Orthorhombic GdRu2GeC from first principles

This crystal was modelled from YRu2GeC (Cmcm; itself a constructed crystal) by replacing Y by Gd.

PBEsol: plane-wave DFT, gave the structure
PET-OMat-S: machine-learned potential, relaxed for itself
r2SCAN: meta-GGA DFT, at the PBEsol geometry

Computing times, on virtual CPUs of a shared AMD EPYC server
Method | k-points | One run
PBEsol | 9×9×4 | 2.2 min on 4 CPUs
r2SCAN | 9×9×4 | 88 s on 4 CPUs
PET-OMat-S | n/a | under 1 s on 1 CPU
One run is the wall time to compute the 10-atom cell from scratch, at fixed geometry with those k-points, plus any analysis of its bands, orbitals and charges, which differs between methods.

The formation energy's elemental references include diamond-cubic C. PBEsol: Without U the 4f levels lie too near the Fermi level. r2SCAN: Without U the 4f levels lie too near the Fermi level. Bulk GdRu2GeC was computed with parallel spins. At its relaxed geometry under PBEsol, the lower of two antiparallel starts ends within 15 meV per magnetic atom, so the true order is left open.

The crystal is orthorhombic (Cmcm). Its primitive cell in POSCAR format:
GdRu2GeC
1.0
1.9356 -5.5111 0
1.9356 5.5111 0
0 0 7.2207
C Ge Gd Ru
2 2 2 4
Direct
0 0 0
0 0 0.5
0.2675 0.7325 0.25
0.7325 0.2675 0.75
0.5473 0.4527 0.25
0.4527 0.5473 0.75
0.8372 0.1628 0.058
0.1628 0.8372 0.942
0.1628 0.8372 0.558
0.8372 0.1628 0.442

Method | Formation energy (eV/atom) | Spin moment per atom (μB) | Volume per atom (Å³) | Bulk modulus (GPa)
PBEsol | −0.501 | 1.41 | 15.41 | n/a
PET-OMat-S | −0.468 | n/a | 15.97 | 161
r2SCAN | n/a | 1.42 | n/a | n/a

It has no band gap in PBEsol, and the states at the Fermi level are mainly Ru d.

At 0 K, PET-OMat-S finds no imaginary vibration in a supercell of 80 atoms.